Relaxed structures: Hf2As

In Hf2As, one As atom in 9 (site 1 of 2) was replaced by Sb or Pb. All runs used one cell of 27 atoms, in which the atoms and the lattice relaxed.

Hf2As (P31m), relaxed in r2SCAN (our DFT code):
{"group": "P31m", "cell": {"a": 7.255, "c": 3.762}, "sites": [["As", "1a", 0, 0, 0.9995], ["As", "2b", "1/3", "2/3", 0.5003], ["Hf", "3c", 0, 0.2557, 0.4996], ["Hf", "3c", 0, 0.5913, 0.0003]]}

Hf2As (P31m), relaxed in PBEsol (our DFT code):
{"group": "P31m", "cell": {"a": 7.207, "c": 3.73}, "sites": [["As", "1a", 0, 0, 0.0004], ["As", "2b", "1/3", "2/3", 0.4996], ["Hf", "3c", 0, 0.409, 0.9997], ["Hf", "3c", 0, 0.7437, 0.5004]]}

Hf2As (P31m), relaxed in optPBE-vdW (VASP):
{"group": "P31m", "cell": {"a": 7.325, "c": 3.776}, "sites": [["As", "1a", 0, 0, 0.9996], ["As", "2b", "1/3", "2/3", 0.5004], ["Hf", "3c", 0, 0.2568, 0.4996], ["Hf", "3c", 0, 0.5911, 0.0002]]}

Hf2As (P31m), relaxed in r2SCAN+rVV10 (our DFT code):
{"group": "P31m", "cell": {"a": 7.234, "c": 3.747}, "sites": [["As", "1a", 0, 0, 0.0005], ["As", "2b", "1/3", "2/3", 0.4996], ["Hf", "3c", 0, 0.4086, 0.9997], ["Hf", "3c", 0, 0.7442, 0.5004]]}

Hf2As (P31m), relaxed in HSE06 (our DFT code):
{"group": "P31m", "cell": {"a": 7.242, "c": 3.781}, "sites": [["As", "1a", 0, 0, 0.0005], ["As", "2b", "1/3", "2/3", 0.4997], ["Hf", "3c", 0, 0.4085, 0.9996], ["Hf", "3c", 0, 0.7456, 0.5004]]}

Sb substituting for As (site 1 of 2) in Hf2As (P31m), 1 in 9, relaxed in r2SCAN (our DFT code):
{"group": "R3m", "cell": {"a": 12.621, "c": 11.397}, "sites": [["As", "3a", 0, 0, 0.3374], ["As", "3a", 0, 0, 0.6614], ["As", "18c", 0.0004, 0.3347, 0.5], ["Hf", "9b", 0.086, 0.1721, 0.8239], ["Hf", "9b", 0.0862, 0.1723, 0.4993], ["Hf", "9b", 0.0869, 0.1737, 0.1771], ["Hf", "9b", 0.1959, 0.3918, 0.0015], ["Hf", "9b", 0.1962, 0.3923, 0.6657], ["Hf", "9b", 0.1971, 0.3942, 0.3325], ["Sb", "3a", 0, 0, 0.0014]]}

Sb substituting for As (site 1 of 2) in Hf2As (P31m), 1 in 9, relaxed in PBEsol (our DFT code):
{"group": "R3m", "cell": {"a": 12.542, "c": 11.288}, "sites": [["As", "3a", 0, 0, 0.3369], ["As", "3a", 0, 0, 0.6617], ["As", "18c", 0.0005, 0.3346, 0.5], ["Hf", "9b", 0.0863, 0.1725, 0.4993], ["Hf", "9b", 0.0863, 0.1726, 0.824], ["Hf", "9b", 0.0873, 0.1745, 0.177], ["Hf", "9b", 0.1958, 0.3916, 0.0013], ["Hf", "9b", 0.1961, 0.3921, 0.6658], ["Hf", "9b", 0.1971, 0.3942, 0.3327], ["Sb", "3a", 0, 0, 0.0016]]}

Sb substituting for As (site 1 of 2) in Hf2As (P31m), 1 in 9, relaxed in optPBE-vdW (VASP):
{"group": "R3m", "cell": {"a": 12.746, "c": 11.432}, "sites": [["As", "3a", 0, 0, 0.3374], ["As", "3a", 0, 0, 0.6608], ["As", "18c", 0.0005, 0.3349, 0.5], ["Hf", "9b", 0.0863, 0.1726, 0.8236], ["Hf", "9b", 0.0867, 0.1733, 0.4991], ["Hf", "9b", 0.0874, 0.1747, 0.1775], ["Hf", "9b", 0.1957, 0.3915, 0.0015], ["Hf", "9b", 0.1961, 0.3922, 0.6658], ["Hf", "9b", 0.1971, 0.3942, 0.3326], ["Sb", "3a", 0, 0, 0.0017]]}

Sb substituting for As (site 1 of 2) in Hf2As (P31m), 1 in 9, relaxed in r2SCAN+rVV10 (our DFT code):
{"group": "R3m", "cell": {"a": 12.583, "c": 11.352}, "sites": [["As", "3a", 0, 0, 0.3372], ["As", "3a", 0, 0, 0.6616], ["As", "18c", 0.0004, 0.3346, 0.5], ["Hf", "9b", 0.0861, 0.1722, 0.8241], ["Hf", "9b", 0.0861, 0.1723, 0.4993], ["Hf", "9b", 0.0869, 0.1739, 0.1769], ["Hf", "9b", 0.1959, 0.3918, 0.0015], ["Hf", "9b", 0.1962, 0.3924, 0.6657], ["Hf", "9b", 0.1972, 0.3943, 0.3325], ["Sb", "3a", 0, 0, 0.0015]]}

Sb substituting for As (site 1 of 2) in Hf2As (P31m), 1 in 9, relaxed in HSE06 (our DFT code):
{"group": "R3m", "cell": {"a": 12.594, "c": 11.461}, "sites": [["As", "3a", 0, 0, 0.337], ["As", "3a", 0, 0, 0.6625], ["As", "18c", 0.0003, 0.3343, 0.4999], ["Hf", "9b", 0.0855, 0.171, 0.4995], ["Hf", "9b", 0.0858, 0.1717, 0.8245], ["Hf", "9b", 0.0864, 0.1727, 0.1764], ["Hf", "9b", 0.196, 0.392, 0.0013], ["Hf", "9b", 0.1962, 0.3924, 0.6656], ["Hf", "9b", 0.1972, 0.3945, 0.3325], ["Sb", "3a", 0, 0, 0.0012]]}

Pb substituting for As (site 1 of 2) in Hf2As (P31m), 1 in 9, relaxed in r2SCAN (our DFT code):
{"group": "R3m", "cell": {"a": 12.626, "c": 11.457}, "sites": [["As", "3a", 0, 0, 0.3363], ["As", "3a", 0, 0, 0.6624], ["As", "18c", 0.0002, 0.3325, 0.8332], ["Hf", "9b", 0.0856, 0.1712, 0.4992], ["Hf", "9b", 0.0866, 0.1732, 0.8231], ["Hf", "9b", 0.0875, 0.1751, 0.1781], ["Hf", "9b", 0.1949, 0.3898, 0.6654], ["Hf", "9b", 0.1962, 0.3925, 0.0016], ["Hf", "9b", 0.1976, 0.3951, 0.3328], ["Pb", "3a", 0, 0, 0.0017]]}

Pb substituting for As (site 1 of 2) in Hf2As (P31m), 1 in 9, relaxed in PBEsol (our DFT code):
{"group": "R3m", "cell": {"a": 12.549, "c": 11.348}, "sites": [["As", "3a", 0, 0, 0.336], ["As", "3a", 0, 0, 0.6625], ["As", "18c", 0.0001, 0.3325, 0.8332], ["Hf", "9b", 0.0858, 0.1716, 0.4991], ["Hf", "9b", 0.0869, 0.1737, 0.823], ["Hf", "9b", 0.0879, 0.1759, 0.1782], ["Hf", "9b", 0.1949, 0.3898, 0.6654], ["Hf", "9b", 0.1962, 0.3924, 0.0013], ["Hf", "9b", 0.1976, 0.3952, 0.3331], ["Pb", "3a", 0, 0, 0.0018]]}

Pb substituting for As (site 1 of 2) in Hf2As (P31m), 1 in 9, relaxed in optPBE-vdW (VASP):
{"group": "R3m", "cell": {"a": 12.746, "c": 11.497}, "sites": [["As", "3a", 0, 0, 0.3362], ["As", "3a", 0, 0, 0.662], ["As", "18c", 0.0004, 0.3324, 0.8332], ["Hf", "9b", 0.0861, 0.1721, 0.499], ["Hf", "9b", 0.0869, 0.1737, 0.8228], ["Hf", "9b", 0.0881, 0.1761, 0.1784], ["Hf", "9b", 0.1949, 0.3898, 0.6654], ["Hf", "9b", 0.1961, 0.3922, 0.0015], ["Hf", "9b", 0.1976, 0.3952, 0.333], ["Pb", "3a", 0, 0, 0.002]]}

Pb substituting for As (site 1 of 2) in Hf2As (P31m), 1 in 9, relaxed in r2SCAN+rVV10 (our DFT code):
{"group": "R3m", "cell": {"a": 12.591, "c": 11.406}, "sites": [["As", "3a", 0, 0, 0.3362], ["As", "3a", 0, 0, 0.6625], ["As", "18c", 0.0003, 0.3326, 0.8332], ["Hf", "9b", 0.0856, 0.1713, 0.4992], ["Hf", "9b", 0.0867, 0.1733, 0.8232], ["Hf", "9b", 0.0876, 0.1752, 0.1779], ["Hf", "9b", 0.195, 0.39, 0.6653], ["Hf", "9b", 0.1963, 0.3925, 0.0016], ["Hf", "9b", 0.1976, 0.3951, 0.3329], ["Pb", "3a", 0, 0, 0.0016]]}

Pb substituting for As (site 1 of 2) in Hf2As (P31m), 1 in 9, relaxed in HSE06 (our DFT code):
{"group": "R3m", "cell": {"a": 12.611, "c": 11.504}, "sites": [["As", "3a", 0, 0, 0.3361], ["As", "3a", 0, 0, 0.6636], ["As", "18c", 0.0007, 0.334, 0.4998], ["Hf", "9b", 0.085, 0.1701, 0.4997], ["Hf", "9b", 0.0866, 0.1732, 0.8235], ["Hf", "9b", 0.087, 0.1741, 0.1775], ["Hf", "9b", 0.195, 0.3899, 0.6653], ["Hf", "9b", 0.1964, 0.3928, 0.0014], ["Hf", "9b", 0.1976, 0.3952, 0.3329], ["Pb", "3a", 0, 0, 0.0011]]}
